Relaxed structures: Pm-3m NdHg(110) on Fd-3m La2Hf2O7(110)

4 cells of NdHg(110) on 1 of La2Hf2O7(110), with [001] along [1-10]; the film is strained by −0.1% and −0.1% in the plane and +0.2% along its normal. The learned potential PET-MAD placed the film on the substrate, for up to three pairs of terminations. DFT then relaxed up to 6 Å on each side of the interface, with the rest of the substrate held and the rest of the film rigid, and the same atoms of each slab alone.

The interface (20 Hf, 20 Hg, 20 La, 20 Nd and 70 O atoms), relaxed in r2SCAN+rVV10:
150
Lattice="7.5917 0 0 0 10.7363 0 0 0 46.08" pbc="T T F"
O 1.687 8.109 6.538
O 5.905 8.106 6.543
La 3.79 9.571 6.748
Hf 7.59 9.229 6.882
O 1.476 0.012 7.099
O 6.118 0.011 7.098
O 3.797 0.723 8.377
La 1.924 6.697 8.51
La 5.668 6.697 8.509
O 0 2.124 8.63
O 3.796 5.185 8.619
O 0.001 5.505 8.647
O 3.793 8.301 8.565
Hf 1.805 1.203 8.7
Hf 5.788 1.2 8.7
O 0.002 8.545 8.694
O 2.256 2.701 10.065
O 5.335 2.703 10.062
O 1.581 10.7 10.201
O 6.01 10.699 10.204
La 7.59 4.045 10.365
Hf 3.795 4.097 10.39
Hf 0 9.323 10.592
La 3.795 9.255 10.606
O 2.236 5.364 10.887
O 5.355 5.362 10.889
O 1.579 8.074 10.878
O 6.014 8.072 10.875
O 3.796 0 12.411
La 1.898 1.342 12.411
La 5.694 1.342 12.411
O 0 2.684 12.411
O 3.796 3.165 12.411
O 0 5.849 12.411
Hf 1.898 6.71 12.411
Hf 5.694 6.71 12.411
O 3.796 7.572 12.411
O 0 10.256 12.411
O 2.238 5.368 13.969
O 5.354 5.368 13.969
O 1.558 8.052 13.969
O 6.034 8.052 13.969
La 0 4.026 14.309
Hf 3.796 4.026 14.309
Hf 0 9.394 14.309
La 3.796 9.394 14.309
O 1.558 0 14.649
O 6.034 0 14.649
O 2.238 2.684 14.649
O 5.354 2.684 14.649
O 3.796 0.481 16.207
Hf 1.898 1.342 16.207
Hf 5.694 1.342 16.207
O 0 2.203 16.207
O 3.796 4.887 16.207
O 0 5.368 16.207
La 1.898 6.71 16.207
La 5.694 6.71 16.207
O 3.796 8.052 16.207
O 0 8.533 16.207
O 1.558 0 17.765
O 6.034 0 17.765
O 2.238 2.684 17.765
O 5.354 2.684 17.765
La 0 4.026 18.105
Hf 3.796 4.026 18.105
Hf 0 9.394 18.105
La 3.796 9.394 18.105
O 2.238 5.368 18.445
O 5.354 5.368 18.445
O 1.558 8.052 18.445
O 6.034 8.052 18.445
O 0 5.891 19.939
O 3.796 0.028 19.985
La 1.917 1.399 19.967
La 5.675 1.4 19.967
O 0 2.711 20.045
O 3.796 3.167 20.036
Hf 1.888 6.673 19.996
Hf 5.703 6.672 19.996
O 3.796 7.571 20.007
O 0 10.272 19.999
O 2.201 5.314 21.512
O 5.391 5.314 21.512
O 1.553 8.027 21.571
O 6.039 8.027 21.571
Hf 0 9.323 21.841
La 3.798 9.305 21.827
Hf 3.796 4.123 22.038
La 0.001 3.995 22.095
O 1.587 10.716 22.186
O 6.005 10.716 22.186
O 2.282 2.71 22.412
O 5.31 2.71 22.41
Hf 1.849 1.212 23.678
Hf 5.743 1.212 23.679
O 0 2.022 23.727
O 3.796 5.221 23.743
O 0.001 5.509 23.735
O 3.796 0.473 23.792
La 1.922 6.695 23.833
La 5.67 6.691 23.837
O 3.798 8.18 23.794
O 0.001 8.764 23.802
O 1.531 0.209 25.513
O 6.063 0.201 25.507
La 3.797 9.591 25.617
Hf 0 9.378 25.724
O 1.639 8.059 25.919
O 5.959 8.055 25.925
Nd 1.832 1.432 27.688
Nd 5.751 1.43 27.694
Nd 1.873 7.147 28.038
Nd 5.731 7.144 28.044
Hg 3.804 4.237 28.095
Hg 0 4.269 28.174
Hg 0.007 9.718 28.611
Hg 3.798 9.751 28.67
Hg 3.86 1.627 30.445
Hg 7.531 1.646 30.457
Nd 1.919 4.219 30.728
Nd 5.687 4.307 30.742
Hg 0.059 6.973 30.759
Hg 3.751 7.031 30.806
Nd 5.71 9.721 31.082
Nd 1.89 9.81 31.081
Nd 1.898 1.629 33.536
Nd 5.694 1.629 33.536
Hg 0 4.313 33.536
Hg 3.796 4.313 33.536
Nd 1.898 6.997 33.536
Nd 5.694 6.997 33.536
Hg 0 9.681 33.536
Hg 3.796 9.681 33.536
Nd 1.899 4.308 36.261
Nd 5.695 4.308 36.261
Nd 1.899 9.676 36.261
Nd 5.695 9.676 36.261
Hg 0.009 1.628 36.556
Hg 3.805 1.628 36.556
Hg 0.009 6.996 36.556
Hg 3.805 6.996 36.556
Hg 3.792 4.293 38.997
Hg 7.588 4.293 38.997
Hg 3.792 9.661 38.997
Hg 7.588 9.661 38.997
Nd 1.894 1.608 39.253
Nd 5.69 1.608 39.253
Nd 1.894 6.976 39.253
Nd 5.69 6.976 39.253

The strained slab of Pm-3m NdHg(110) alone (20 Hg and 20 Nd atoms), relaxed in r2SCAN+rVV10:
40
Lattice="7.5917 0 0 0 10.7363 0 0 0 25.6" pbc="T T F"
Nd 1.905 1.549 7.475
Nd 5.699 1.578 7.508
Hg 0.04 4.251 7.528
Hg 3.768 4.253 7.527
Nd 1.903 6.946 7.51
Nd 5.701 6.917 7.475
Hg 3.835 9.619 7.528
Hg 7.565 9.62 7.526
Hg 0.057 1.573 10.041
Hg 3.751 1.57 10.042
Hg 3.854 6.941 10.041
Hg 7.547 6.938 10.043
Nd 5.699 4.213 10.101
Nd 1.906 4.291 10.141
Nd 1.903 9.582 10.101
Nd 5.702 9.66 10.139
Nd 1.903 1.572 12.783
Nd 5.699 1.572 12.783
Hg 0.005 4.256 12.783
Hg 3.801 4.256 12.783
Nd 1.903 6.94 12.783
Nd 5.699 6.94 12.783
Hg 0.005 9.624 12.783
Hg 3.801 9.624 12.783
Nd 1.904 4.25 15.508
Nd 5.7 4.25 15.508
Nd 1.904 9.618 15.508
Nd 5.7 9.618 15.508
Hg 0.014 1.57 15.803
Hg 3.81 1.57 15.803
Hg 0.014 6.939 15.803
Hg 3.81 6.939 15.803
Hg 0.002 4.236 18.243
Hg 3.798 4.236 18.243
Hg 0.002 9.604 18.243
Hg 3.798 9.604 18.243
Nd 1.899 1.551 18.5
Nd 5.695 1.551 18.5
Nd 1.899 6.919 18.5
Nd 5.695 6.919 18.5
